Relaxed structures from a DFT study of one Y atom on free-standing pristine monolayer 1H-TaS2

They can include metastable forms and reference structures, such as a clean host or a free molecule. Learned potentials proposed many of the starting structures, and made any amorphous part.

A slab (S32Ta16Y), relaxed in rev-vdW-DF2:
49
Lattice="13.3021 0 0 -6.6511 11.52 0 0 0 17" pbc="T T F"
S 6.647 3.841 6.215
S 4.991 0.944 6.253
S 8.296 0.949 6.274
S 11.651 0.952 6.347
S -0.001 3.829 6.306
S 3.307 3.858 6.265
S 9.976 3.859 6.274
S -1.675 6.725 6.32
S 1.662 6.719 6.297
S 4.962 6.725 6.265
S 8.328 6.724 6.252
S -3.337 9.605 6.307
S -0.012 9.606 6.32
S 3.333 9.604 6.306
S 1.642 0.96 6.362
S 6.64 9.616 6.362
Ta 3.389 1.945 7.81
Ta 9.945 1.936 7.812
Ta 6.63 1.965 7.812
Ta 5.023 4.779 7.81
Ta 8.262 4.794 7.811
Ta 6.659 7.61 7.809
Ta -0.015 1.951 7.893
Ta -1.652 4.769 7.863
Ta 1.659 4.785 7.86
Ta -3.363 7.692 7.863
Ta 0.024 7.664 7.867
Ta 3.335 7.689 7.86
Ta -4.96 10.542 7.888
Ta -1.694 10.584 7.863
Ta 1.694 10.565 7.863
Ta 4.953 10.556 7.893
S 1.79 1.038 9.442
S 5.014 0.983 9.408
S 8.274 0.984 9.387
S 6.646 3.841 9.407
S 3.352 3.858 9.392
S 9.934 3.861 9.386
S -1.68 6.722 9.411
S 1.671 6.714 9.431
S 4.985 6.686 9.392
S 8.306 6.684 9.407
S 6.646 9.449 9.441
S -0.011 9.612 9.411
S 11.502 1.038 9.466
S 0.001 3.862 9.464
S -3.31 9.589 9.462
S 3.306 9.586 9.464
Y -6.645 11.515 10.785

A slab (S32Ta16Y), relaxed in rev-vdW-DF2:
49
Lattice="13.3021 0 0 -6.6511 11.52 0 0 0 17" pbc="T T F"
S 11.594 0.958 6.241
S -0.021 3.88 6.242
S 6.606 3.874 6.247
S 9.923 3.87 6.223
S 8.261 6.742 6.246
S 4.941 0.965 6.337
S 8.275 0.966 6.274
S 3.285 3.852 6.312
S 1.633 6.731 6.286
S 4.951 6.742 6.322
S -1.687 6.751 6.273
S -3.353 9.638 6.338
S -0.059 9.634 6.317
S 3.301 9.62 6.287
S 6.62 9.629 6.312
S 1.635 0.976 6.37
Ta -0.118 1.988 7.799
Ta 6.637 1.978 7.809
Ta 9.969 1.973 7.799
Ta -1.714 4.781 7.799
Ta 8.291 4.814 7.809
Ta -3.384 7.661 7.809
Ta 3.318 1.962 7.887
Ta 1.613 4.804 7.854
Ta 4.973 4.779 7.859
Ta -0.013 7.697 7.851
Ta 3.266 7.714 7.86
Ta 6.663 7.703 7.858
Ta -5.029 10.546 7.886
Ta -1.688 10.575 7.894
Ta 1.641 10.563 7.851
Ta 4.961 10.602 7.854
S 8.304 1 9.369
S 11.572 1 9.399
S 1.492 1.058 9.42
S -0.068 3.878 9.398
S 3.283 3.883 9.448
S 6.652 3.877 9.406
S 9.93 3.866 9.383
S -1.702 6.708 9.368
S 1.624 6.727 9.426
S 4.955 6.74 9.398
S 8.282 6.701 9.407
S -0.021 9.612 9.442
S 3.3 9.63 9.426
S 6.592 9.615 9.447
S 5.094 1.057 9.466
S -3.357 9.46 9.464
Y 3.272 0.03 10.777

A slab (S32Ta16Y), relaxed in rev-vdW-DF2:
49
Lattice="13.3021 0 0 -6.6511 11.52 0 0 0 17" pbc="T T F"
S 1.845 0.813 6.036
S 8.397 1.251 6.13
S 0.131 4.162 6.068
S 0.002 9.432 6.112
S 4.983 1.005 6.175
S -3.183 9.531 6.237
S 3.411 3.95 6.312
S 6.629 4.035 6.316
S -1.573 6.747 6.331
S 10.049 3.855 6.396
S 8.361 6.745 6.433
S 1.933 6.931 6.618
S 4.993 6.958 6.741
S 6.666 9.667 6.694
S 11.645 1.081 6.817
Ta 0.37 2.157 7.247
Ta 1.302 10.867 7.392
Ta 6.562 2.025 7.74
S 3.451 9.771 7.74
Ta 3.346 1.937 7.763
Ta -1.566 10.628 7.792
Ta 1.754 4.821 7.902
Ta 8.351 4.771 7.926
Ta -1.575 4.858 7.862
Ta -3.208 7.678 7.93
Ta -4.661 10.41 7.879
Ta 4.975 4.832 7.996
Ta 0.052 7.655 7.96
Ta 9.798 2.048 8.108
Ta 6.877 7.715 8.155
Ta 3.388 7.464 8.63
Y 5.659 11.016 8.874
S 1.423 0.927 9.185
S 0.018 3.652 9.234
S 4.941 0.995 9.351
S 8.001 1.053 9.366
S 0.216 9.686 9.373
S 3.313 3.736 9.454
S 6.661 3.822 9.457
S 10.095 3.907 9.542
S 8.555 6.602 9.547
S -1.585 6.675 9.502
S -3.058 9.619 9.486
S 1.487 6.523 9.703
S 5.307 6.58 9.785
S 7.251 9.353 9.905
Ta 2.582 10.474 9.886
S 10.688 0.771 10.426
S 3.418 8.664 10.964

A slab (S32Ta16Y), relaxed in rev-vdW-DF2:
49
Lattice="13.3021 0 0 -6.6511 11.52 0 0 0 17" pbc="T T F"
S 11.661 1.665 6.047
S 7.154 9.183 6.169
S 1.656 0.899 6.446
S 8.29 1.089 6.351
S 0.114 4.112 6.543
S 9.954 4.071 6.51
S -0.104 9.47 6.465
S -3.218 9.58 6.53
S 4.993 0.997 6.593
S 8.395 6.633 6.643
S -1.617 6.765 6.622
S 3.373 3.899 6.671
S 6.633 3.87 6.677
Y 5.418 10.835 6.82
S 1.783 6.834 6.89
S 4.912 6.77 6.858
S 3.297 9.48 7.294
Ta 1.353 10.754 7.808
Ta 0.126 2.117 7.907
Ta 9.983 2.103 7.86
Ta -4.882 10.46 8.026
Ta -1.654 10.582 8.126
Ta 3.333 1.918 8.151
Ta 6.694 1.888 8.179
Ta 8.333 4.738 8.225
Ta -1.646 4.876 8.153
Ta 6.786 7.625 8.163
Ta -3.295 7.7 8.177
Ta 5.002 4.741 8.309
Ta 1.726 4.802 8.272
Ta -0.049 7.719 8.266
Ta 3.365 7.529 8.756
S 11.7 1.014 9.23
S 6.278 9.749 9.219
S 1.568 0.918 9.549
Ta 3.689 10.565 9.478
S 8.573 0.828 9.64
S 4.992 0.953 9.712
S -0.007 3.808 9.697
S 10.05 3.757 9.67
S -3.351 9.638 9.714
S 0.054 9.682 9.677
S 3.34 3.746 9.818
S 6.714 3.745 9.807
S -1.683 6.709 9.785
S 8.359 6.716 9.774
S 5.224 6.597 9.941
S 1.488 6.635 9.966
S 3.374 8.89 10.953

A slab (S32Ta16Y), relaxed in rev-vdW-DF2:
49
Lattice="13.3021 0 0 -6.6511 11.52 0 0 0 17" pbc="T T F"
S 6.644 8.339 6.028
Y 6.646 10.676 6.857
S 4.616 6.572 7.324
S 8.678 6.567 7.324
S 6.649 3.776 7.47
S 4.983 0.983 7.617
S 8.318 0.982 7.615
S -0.001 3.799 7.61
S 3.271 3.794 7.596
S 10.028 3.795 7.595
S -1.595 6.717 7.576
S 1.592 6.72 7.575
S 0.002 9.65 7.635
S 1.669 0.988 7.719
S 11.622 0.988 7.718
S -3.423 9.67 7.675
S 3.419 9.677 7.674
Ta 6.648 7.351 8.319
Ta 5.029 4.779 9.022
Ta 8.269 4.775 9.023
Ta -3.246 7.679 9.084
Ta 3.245 7.688 9.081
Ta 3.356 1.935 9.232
Ta 9.943 1.944 9.234
Ta 6.653 1.958 9.158
Ta -1.626 4.799 9.166
Ta 1.624 4.805 9.164
Ta -0.002 7.72 9.183
Ta -1.67 10.636 9.2
Ta 1.661 10.641 9.202
Ta -0.006 2.028 9.29
S 6.648 9.586 9.317
Ta -4.609 10.805 9.571
Ta 4.604 10.809 9.573
S 5.134 6.856 10.359
S 8.16 6.855 10.361
S 3.38 3.948 10.687
S 6.648 3.926 10.663
S 9.917 3.953 10.691
S -1.691 6.737 10.713
S 1.691 6.736 10.712
S 0 9.644 10.744
S 5.036 1.018 10.773
S 8.265 1.018 10.778
S -0.001 3.929 10.798
S -3.223 9.494 10.899
S 3.22 9.495 10.9
S 1.663 1.147 10.968
S 11.631 1.148 10.972

A slab (S32Ta16Y), relaxed in rev-vdW-DF2:
49
Lattice="13.3021 0 0 -6.6511 11.52 0 0 0 17" pbc="T T F"
S 1.673 0.97 6.133
S 8.296 0.971 6.134
S 9.974 3.842 6.143
S -1.662 6.72 6.129
S 4.986 6.707 6.134
S -0.001 9.604 6.144
S 4.976 0.981 6.18
S 11.632 0.985 6.205
S -0.004 3.849 6.153
S 3.333 3.837 6.157
S 6.627 3.842 6.178
S 1.655 6.722 6.156
S 8.304 6.723 6.163
S -3.333 9.61 6.162
S 3.301 9.597 6.203
S 6.658 9.597 6.189
Ta 0.066 1.927 7.705
Ta 3.3 1.933 7.735
Ta 6.67 1.913 7.736
Ta 9.905 1.932 7.707
Ta -1.674 4.81 7.705
Ta 1.685 4.787 7.714
Ta 4.967 4.816 7.735
Ta 8.317 4.775 7.716
Ta 3.355 7.625 7.705
Ta 6.614 7.641 7.707
Ta -3.3 7.668 7.706
Ta -0.016 7.688 7.706
Ta -4.972 10.613 7.707
Ta -1.641 10.569 7.717
Ta 1.619 10.617 7.708
Ta 4.992 10.558 7.702
S 1.664 0.966 9.319
S 4.977 0.973 9.285
S 8.307 0.965 9.322
S 11.638 1.024 9.295
S 3.324 3.843 9.305
S 6.635 3.846 9.287
S 9.976 3.844 9.283
S -0.006 3.85 9.269
S -1.663 6.72 9.289
S 1.653 6.723 9.268
S 4.985 6.716 9.319
S 8.307 6.723 9.263
S -3.331 9.606 9.264
S -0.002 9.6 9.284
S 3.271 9.573 9.297
S 6.695 9.576 9.306
Y 4.973 10.572 10.871

A slab (S32Ta16Y), relaxed in rev-vdW-DF2:
49
Lattice="13.3021 0 0 -6.6511 11.52 0 0 0 17" pbc="T T F"
Y 5.005 10.584 6.128
S 1.694 0.979 7.682
S 5.007 0.986 7.718
S 8.336 0.978 7.678
S 11.666 1.036 7.704
S 0.023 3.864 7.728
S 3.354 3.857 7.695
S 6.665 3.86 7.714
S 10.007 3.858 7.714
S -1.632 6.733 7.713
S 1.683 6.736 7.733
S 5.015 6.73 7.683
S 8.338 6.736 7.741
S -3.301 9.619 7.738
S 0.028 9.614 7.716
S 3.301 9.587 7.702
S 6.726 9.589 7.696
Ta 0.094 1.943 9.294
Ta 3.329 1.948 9.266
Ta 6.702 1.927 9.266
Ta 9.934 1.948 9.292
Ta -1.645 4.821 9.294
Ta 1.711 4.799 9.285
Ta 4.998 4.83 9.266
Ta 8.349 4.785 9.286
Ta 3.384 7.641 9.295
Ta -3.267 7.682 9.296
Ta 0.014 7.703 9.295
Ta 6.644 7.655 9.295
Ta -4.941 10.626 9.295
Ta -1.609 10.58 9.286
Ta 1.649 10.629 9.293
Ta 5.021 10.571 9.298
S 5.005 0.995 10.82
S 11.661 0.998 10.794
S 0.025 3.862 10.848
S 3.361 3.853 10.843
S 6.656 3.856 10.824
S 1.685 6.734 10.844
S 8.334 6.735 10.837
S -3.303 9.623 10.84
S 3.332 9.611 10.799
S 6.687 9.612 10.811
S 1.702 0.984 10.866
S 8.326 0.984 10.867
S 10.005 3.855 10.86
S -1.63 6.731 10.872
S 5.014 6.721 10.867
S 0.03 9.617 10.86
